Relaxed surfaces of Ta3C6Ti6Au4 (R-3m)

Miller indices refer to the conventional cell with roughly a = 3.1 Å, c = 89.6 Å. A slab's termination, or an adsorbate's site, needn't be the most stable one. Unless it was free, the lattice is the bulk crystal's, which may come from another functional.

A (0001) slab (4 Au, 6 C, 3 Ta and 6 Ti atoms), relaxed in r2SCAN:
19
Lattice="3.1277 0 0 -1.5639 2.7087 0 0 0 42.3228" pbc="T T F"
Au 0 0 7.502
Ti 0 1.806 9.584
C 1.564 0.903 10.633
Ta 0 0 11.966
C 0 1.806 13.304
Ti 1.564 0.903 14.362
Au 0 0 16.564
Ti 0 1.806 18.762
C 1.564 0.903 19.829
Ta 0 0 21.161
C 0 1.806 22.494
Ti 1.564 0.903 23.561
Au 0 0 25.759
Ti 0 1.806 27.961
C 1.564 0.903 29.019
Ta 0 0 30.356
C 0 1.806 31.689
Ti 1.564 0.903 32.739
Au 0 0 34.82

A (0001) slab (4 Au, 6 C, 3 Ta and 6 Ti atoms), relaxed in RPBE:
19
Lattice="3.1584 0 0 -1.5792 2.7353 0 0 0 42.6614" pbc="T T F"
Au 0 0 7.496
Ti 0 1.824 9.63
C 1.579 0.912 10.683
Ta 0 0 12.02
C 0 1.824 13.365
Ti 1.579 0.912 14.425
Au 0 0 16.677
Ti 0 1.824 18.925
C 1.579 0.912 19.993
Ta 0 0 21.331
C 0 1.824 22.669
Ti 1.579 0.912 23.737
Au 0 0 25.985
Ti 0 1.824 28.236
C 1.579 0.912 29.296
Ta 0 0 30.641
C 0 1.824 31.978
Ti 1.579 0.912 33.031
Au 0 0 35.165

A (0001) slab with H added as an adsorbate (16 Au, 24 C, 1 H, 12 Ta and 24 Ti atoms), relaxed in RPBE with the first 40 atoms held:
77
Lattice="6.3169 0 0 -3.1584 5.4706 0 0 0 42.6614" pbc="T T F"
Au 0 0 6.246
Au 3.158 0 6.246
Au -1.579 2.735 6.246
Au 1.579 2.735 6.246
Ti 0 1.824 8.38
Ti 3.158 1.824 8.38
Ti -1.579 4.559 8.38
Ti 1.579 4.559 8.38
C 1.579 0.912 9.433
C 4.738 0.912 9.433
C 0 3.647 9.433
C 3.158 3.647 9.433
Ta 0 0 10.77
Ta 3.158 0 10.77
Ta -1.579 2.735 10.77
Ta 1.579 2.735 10.77
C 0 1.824 12.115
C 3.158 1.824 12.115
C -1.579 4.559 12.115
C 1.579 4.559 12.115
Ti 1.579 0.912 13.175
Ti 4.738 0.912 13.175
Ti 0 3.647 13.175
Ti 3.158 3.647 13.175
Au 0 0 15.427
Au 3.158 0 15.427
Au -1.579 2.735 15.427
Au 1.579 2.735 15.427
Ti 0 1.824 17.675
Ti 3.158 1.824 17.675
Ti -1.579 4.559 17.675
Ti 1.579 4.559 17.675
C 1.579 0.912 18.743
C 4.738 0.912 18.743
C 0 3.647 18.743
C 3.158 3.647 18.743
Ta 0 0 20.081
Ta 3.158 0 20.081
Ta -1.579 2.735 20.081
Ta 1.579 2.735 20.081
C 0 1.823 21.419
C 3.158 1.824 21.419
C -1.579 4.559 21.419
C 1.579 4.559 21.419
Ti 1.579 0.912 22.488
Ti 4.738 0.912 22.488
Ti 0 3.647 22.487
Ti 3.158 3.647 22.488
Au 0 0 24.736
Au -1.577 2.737 24.735
Au 1.577 2.737 24.735
Au 0 5.468 24.735
Ti 0 1.824 26.982
Ti 3.158 1.824 26.985
Ti -1.579 4.559 26.982
Ti 1.579 4.559 26.982
C 1.58 0.912 28.046
C 4.737 0.912 28.046
C 3.158 3.646 28.046
C 0 3.647 28.052
Ta 0 0 29.383
Ta 3.158 0.002 29.391
Ta 1.581 2.734 29.391
Ta 4.736 2.734 29.391
C 0 1.824 30.717
C 3.158 1.824 30.725
C -1.579 4.558 30.717
C 1.579 4.558 30.717
Ti 1.561 0.901 31.79
Ti 4.756 0.901 31.79
Ti 0 3.647 31.776
Ti 3.158 3.668 31.79
Au 3.158 0.007 33.887
Au 1.585 2.732 33.887
Au 4.731 2.732 33.887
Au 0 0 34.058
H 0 0 35.719

A (0001) slab with H added as an adsorbate (16 Au, 24 C, 1 H, 12 Ta and 24 Ti atoms), relaxed in RPBE with the first 40 atoms held:
77
Lattice="6.3169 0 0 -3.1584 5.4706 0 0 0 42.6614" pbc="T T F"
Au 0 0 6.246
Au 3.158 0 6.246
Au -1.579 2.735 6.246
Au 1.579 2.735 6.246
Ti 0 1.824 8.38
Ti 3.158 1.824 8.38
Ti -1.579 4.559 8.38
Ti 1.579 4.559 8.38
C 1.579 0.912 9.433
C 4.738 0.912 9.433
C 0 3.647 9.433
C 3.158 3.647 9.433
Ta 0 0 10.77
Ta 3.158 0 10.77
Ta -1.579 2.735 10.77
Ta 1.579 2.735 10.77
C 0 1.824 12.115
C 3.158 1.824 12.115
C -1.579 4.559 12.115
C 1.579 4.559 12.115
Ti 1.579 0.912 13.175
Ti 4.738 0.912 13.175
Ti 0 3.647 13.175
Ti 3.158 3.647 13.175
Au 0 0 15.427
Au 3.158 0 15.427
Au -1.579 2.735 15.427
Au 1.579 2.735 15.427
Ti 0 1.824 17.675
Ti 3.158 1.824 17.675
Ti -1.579 4.559 17.675
Ti 1.579 4.559 17.675
C 1.579 0.912 18.743
C 4.738 0.912 18.743
C 0 3.647 18.743
C 3.158 3.647 18.743
Ta 0 0 20.081
Ta 3.158 0 20.081
Ta -1.579 2.735 20.081
Ta 1.579 2.735 20.081
C 0 1.823 21.42
C 3.158 1.823 21.42
C -1.58 4.559 21.42
C 1.579 4.558 21.42
Ti 1.578 0.911 22.489
Ti 4.737 0.911 22.489
Ti -0.001 3.647 22.489
Ti 3.157 3.647 22.489
Au 1.575 2.733 24.736
Au 4.734 2.733 24.74
Au -0.004 5.469 24.736
Au 3.155 5.468 24.736
Ti -0.008 1.82 26.988
Ti 3.151 1.82 26.989
Ti -1.586 4.554 26.988
Ti 1.572 4.555 26.99
C 1.572 0.907 28.05
C 4.73 0.908 28.052
C -0.008 3.643 28.052
C 3.151 3.643 28.052
Ta 1.572 2.729 29.397
Ta 4.73 2.731 29.396
Ta -0.009 5.467 29.397
Ta 3.153 5.467 29.397
C -0.002 1.816 30.744
C 3.145 1.816 30.744
C -1.587 4.561 30.744
C 1.571 4.554 30.725
Ti 1.572 0.907 31.818
Ti 4.73 0.907 31.78
Ti -0.008 3.642 31.781
Ti 3.15 3.642 31.78
Au 4.73 2.731 33.897
H 1.577 0.91 34.035
Au 1.57 2.855 33.981
Au 0.099 5.403 33.981
Au 3.045 5.405 33.979
